Relaxed structures from a DFT study of an adlayer of C6H6 on Mo(110)

They can include metastable forms and reference structures, such as a clean host or a free molecule. Learned potentials proposed many of the starting structures, and made any amorphous part.

A slab (C36H36Mo100), relaxed in rev-vdW-DF2 with the first 50 atoms held:
172
Lattice="13.6343 0 0 -4.5448 12.8545 0 0 0 25" pbc="T T F"
Mo 0 0 6
Mo 2.727 0 6
Mo 5.454 0 6
Mo 8.181 0 6
Mo 10.907 0 6
Mo -0.909 2.571 6
Mo 1.818 2.571 6
Mo 4.545 2.571 6
Mo 7.272 2.571 6
Mo 9.998 2.571 6
Mo -1.818 5.142 6
Mo 0.909 5.142 6
Mo 3.636 5.142 6
Mo 6.363 5.142 6
Mo 9.089 5.142 6
Mo -2.727 7.713 6
Mo 0 7.713 6
Mo 2.727 7.713 6
Mo 5.454 7.713 6
Mo 8.181 7.713 6
Mo -3.636 10.284 6
Mo -0.909 10.284 6
Mo 1.818 10.284 6
Mo 4.545 10.284 6
Mo 7.272 10.284 6
Mo 0.909 1.286 8.226
Mo 3.636 1.286 8.226
Mo 6.363 1.286 8.226
Mo 9.089 1.286 8.226
Mo 11.816 1.286 8.226
Mo 0 3.856 8.226
Mo 2.727 3.856 8.226
Mo 5.454 3.856 8.226
Mo 8.181 3.856 8.226
Mo 10.907 3.856 8.226
Mo -0.909 6.427 8.226
Mo 1.818 6.427 8.226
Mo 4.545 6.427 8.226
Mo 7.272 6.427 8.226
Mo 9.999 6.427 8.226
Mo -1.818 8.998 8.226
Mo 0.909 8.998 8.226
Mo 3.636 8.998 8.226
Mo 6.363 8.998 8.226
Mo 9.089 8.998 8.226
Mo -2.727 11.569 8.226
Mo 0 11.569 8.226
Mo 2.727 11.569 8.226
Mo 5.454 11.569 8.226
Mo 8.181 11.569 8.226
Mo 10.909 0.01 10.437
Mo 4.556 2.576 10.444
Mo 9.984 2.559 10.426
Mo 0.909 5.147 10.44
Mo 3.627 5.162 10.44
Mo -2.727 7.719 10.423
Mo -0.002 7.705 10.447
Mo 2.725 7.717 10.432
Mo -0.899 10.289 10.434
Mo 1.821 10.29 10.444
Mo 7.285 10.274 10.429
Mo -4.529 12.848 10.416
Mo 2.723 0.001 10.476
Mo 5.446 0.026 10.465
Mo 8.165 0 10.46
Mo -0.902 2.57 10.485
Mo 1.822 2.578 10.451
Mo 7.276 2.567 10.468
Mo 6.352 5.146 10.469
Mo 9.102 5.114 10.466
Mo -1.809 5.154 10.484
Mo 5.447 7.715 10.473
Mo 8.172 7.69 10.469
Mo -3.631 10.272 10.451
Mo 4.556 10.272 10.46
Mo -2.744 11.543 12.539
Mo 5.476 11.528 12.547
Mo 11.778 1.245 12.552
Mo 2.701 3.808 12.583
Mo 5.468 3.86 12.574
Mo 8.201 3.875 12.597
Mo -0.939 6.373 12.59
Mo 4.556 6.395 12.649
Mo 7.271 6.406 12.594
Mo -1.759 9.002 12.604
Mo 0.932 9.008 12.604
Mo 2.783 11.605 12.593
Mo 8.224 11.588 12.616
Mo 0.855 1.241 12.703
Mo 9.111 1.213 12.671
Mo 6.354 1.341 12.673
Mo 10.911 3.734 12.71
Mo 0.028 3.783 12.69
Mo 1.771 6.417 12.656
Mo 10.021 6.542 12.729
Mo 3.636 8.965 12.699
Mo 6.392 9.02 12.733
Mo 9.086 8.985 12.716
Mo 0.043 11.531 12.651
Mo 3.6 1.33 12.758
C -1.505 10.627 14.339
H -2.476 11.234 14.448
C 7.647 0.341 14.494
H 2.882 12.051 14.546
C 9.457 4.103 14.585
H -2.523 8.69 14.61
H -0.256 12.413 14.577
H 5.528 0.849 14.729
C 0.583 2.616 14.688
C 3.094 2.912 14.676
C 1.745 3.506 14.692
C 9.023 5.514 14.673
C 11.41 6.178 14.651
C 1.238 7.919 14.663
C 2.158 9.035 14.714
C 6.23 10.671 14.651
C 11.83 4.779 14.764
C 3.097 6.312 14.775
C 4.022 7.424 14.753
C 7.754 8.732 14.828
C 7.351 11.588 14.848
H 9.79 0.029 14.939
H 8.718 3.366 14.927
C 10.833 3.766 14.915
C 10.022 6.52 14.92
C 1.691 6.579 14.865
C 3.551 8.785 14.9
C 6.428 9.256 14.903
C 8.888 9.62 14.893
C -0.341 11.349 14.895
C 6.544 1.139 15.021
C 0.768 1.213 14.965
C 3.255 1.49 14.982
H -1.493 6.902 15.022
H 0.215 8.11 14.967
C -1.68 9.308 14.964
H 5.237 11.03 14.959
C 8.647 11.05 14.95
C 2.068 0.701 15.089
C 8.942 0.685 15.108
H -0.345 2.978 15.13
H 3.883 3.531 15.12
H 8.022 5.683 15.098
H 5.035 7.192 15.092
H 1.779 9.99 15.069
H -0.834 4.631 15.239
H 3.471 5.372 15.173
H 7.873 7.722 15.22
H 7.156 12.593 15.231
H 1.657 4.382 15.325
H -0.072 0.658 15.375
H 11.067 2.826 15.413
H 1.018 5.911 15.398
H 9.426 11.654 15.406
H 9.786 7.38 15.545
H 5.737 8.72 15.54
H 9.743 9.291 15.481
H 4.11 9.518 15.475
H -2.357 12.582 15.56
H 4.056 1.218 15.673
C 6.679 2.035 16.08
C -1.183 9.056 16.246
C 0.15 11.062 16.178
C 9.008 1.488 16.256
H 5.795 2.576 16.429
H 0.884 11.739 16.626
C 7.902 2.183 16.745
H 9.961 1.554 16.788
H -1.492 8.146 16.769
C -0.307 9.949 16.883
H 7.986 2.815 17.63
H 0.034 9.755 17.9

A slab (C36H36Mo100), relaxed in rev-vdW-DF2 with the first 50 atoms held:
172
Lattice="13.6343 0 0 -4.5448 12.8545 0 0 0 25" pbc="T T F"
Mo 0 0 6
Mo 2.727 0 6
Mo 5.454 0 6
Mo 8.181 0 6
Mo 10.907 0 6
Mo -0.909 2.571 6
Mo 1.818 2.571 6
Mo 4.545 2.571 6
Mo 7.272 2.571 6
Mo 9.998 2.571 6
Mo -1.818 5.142 6
Mo 0.909 5.142 6
Mo 3.636 5.142 6
Mo 6.363 5.142 6
Mo 9.089 5.142 6
Mo -2.727 7.713 6
Mo 0 7.713 6
Mo 2.727 7.713 6
Mo 5.454 7.713 6
Mo 8.181 7.713 6
Mo -3.636 10.284 6
Mo -0.909 10.284 6
Mo 1.818 10.284 6
Mo 4.545 10.284 6
Mo 7.272 10.284 6
Mo 0.909 1.286 8.226
Mo 3.636 1.286 8.226
Mo 6.363 1.286 8.226
Mo 9.089 1.286 8.226
Mo 11.816 1.286 8.226
Mo 0 3.856 8.226
Mo 2.727 3.856 8.226
Mo 5.454 3.856 8.226
Mo 8.181 3.856 8.226
Mo 10.907 3.856 8.226
Mo -0.909 6.427 8.226
Mo 1.818 6.427 8.226
Mo 4.545 6.427 8.226
Mo 7.272 6.427 8.226
Mo 9.999 6.427 8.226
Mo -1.818 8.998 8.226
Mo 0.909 8.998 8.226
Mo 3.636 8.998 8.226
Mo 6.363 8.998 8.226
Mo 9.089 8.998 8.226
Mo -2.727 11.569 8.226
Mo 0 11.569 8.226
Mo 2.727 11.569 8.226
Mo 5.454 11.569 8.226
Mo 8.181 11.569 8.226
Mo 4.568 2.563 10.448
Mo 9.99 2.572 10.411
Mo 0.918 5.142 10.432
Mo 3.626 5.156 10.437
Mo -2.726 7.719 10.421
Mo 0.005 7.709 10.434
Mo 2.728 7.717 10.431
Mo -0.897 10.291 10.44
Mo 1.819 10.28 10.439
Mo 9.996 10.278 10.442
Mo -4.54 12.85 10.407
Mo 2.721 0.002 10.475
Mo 5.441 0.014 10.451
Mo 10.891 0.009 10.469
Mo -0.9 2.565 10.475
Mo 1.828 2.571 10.455
Mo 7.3 2.573 10.471
Mo 6.355 5.146 10.46
Mo 9.102 5.128 10.472
Mo -1.801 5.155 10.463
Mo 5.445 7.716 10.468
Mo 8.169 7.701 10.47
Mo 4.562 10.271 10.488
Mo 7.257 10.291 10.457
Mo 3.626 12.844 10.454
Mo 11.793 1.264 12.547
Mo -2.757 11.539 12.526
Mo 2.694 3.792 12.583
Mo 5.473 3.871 12.554
Mo 8.205 3.921 12.59
Mo -0.91 6.358 12.569
Mo 4.565 6.377 12.633
Mo 7.28 6.432 12.581
Mo -1.749 8.984 12.582
Mo 0.931 8.988 12.614
Mo 2.726 11.601 12.575
Mo 8.18 11.587 12.606
Mo 0.836 1.218 12.691
Mo 6.341 1.304 12.727
Mo 9.109 1.302 12.689
Mo 0.046 3.785 12.7
Mo 10.924 3.772 12.667
Mo 1.77 6.411 12.653
Mo 10.034 6.529 12.744
Mo 3.639 8.939 12.689
Mo 6.377 9.027 12.749
Mo 9.091 8.989 12.702
Mo -0.004 11.511 12.653
Mo 3.611 1.323 12.776
Mo 5.399 11.596 12.761
C -1.571 10.595 14.321
H -2.575 11.15 14.41
H -2.53 8.632 14.469
C 9.66 4.236 14.624
C -1.583 4.859 14.646
C -2.028 6.257 14.614
H -0.333 12.381 14.636
C 0.517 2.572 14.693
C 3.036 2.861 14.659
C 1.679 3.462 14.669
C 4.014 7.306 14.74
C 1.254 7.908 14.676
C 2.21 8.992 14.74
C 3.609 11.95 14.714
C 2.26 12.468 14.688
C 9.248 0.05 14.752
C 9.243 5.621 14.804
C 3.054 6.231 14.78
C 7.856 8.598 14.821
C 6.295 10.503 14.752
C 7.42 11.436 14.841
C 6.511 1.014 14.923
C 8.953 1.445 14.914
C 7.605 1.905 14.933
C 11.042 3.854 14.851
C 1.662 6.549 14.868
H -1.276 6.976 14.941
C 3.596 8.678 14.894
C 6.529 9.087 14.927
C -1.702 9.247 14.883
C 8.974 9.497 14.896
C 8.727 10.92 14.897
C 0.698 1.169 14.958
C 3.18 1.438 14.964
H 8.935 3.552 15.032
C 10.245 6.599 14.976
H 0.243 8.143 14.992
C -0.483 11.331 14.968
C 1.992 0.649 15.064
H 3.818 3.466 15.135
H -0.623 4.707 15.141
H 5.026 7.043 15.064
H 1.858 9.937 15.148
H 1.545 11.77 15.082
H -0.398 2.937 15.154
H 3.399 5.276 15.164
H 8.252 5.771 15.245
H 8.001 7.581 15.171
H 7.379 2.922 15.261
H 1.6 4.331 15.318
H 5.394 10.802 15.275
H 3.706 11.038 15.298
H 7.261 12.425 15.274
H 5.6 12.639 15.297
H -0.144 0.606 15.356
H 9.724 2.028 15.401
H 11.291 2.956 15.422
H 0.967 5.896 15.389
H 9.488 11.546 15.353
H 5.619 1.31 15.469
H 5.844 8.507 15.534
H 9.821 9.196 15.503
H 4.208 9.349 15.488
H -2.433 12.528 15.526
H 10.042 7.483 15.572
H 3.975 1.158 15.658
C -1.314 8.972 16.2
C -0.09 11.033 16.283
H -1.62 8.036 16.672
H 0.556 11.729 16.824
C -0.55 9.888 16.931
H -0.3 9.697 17.974
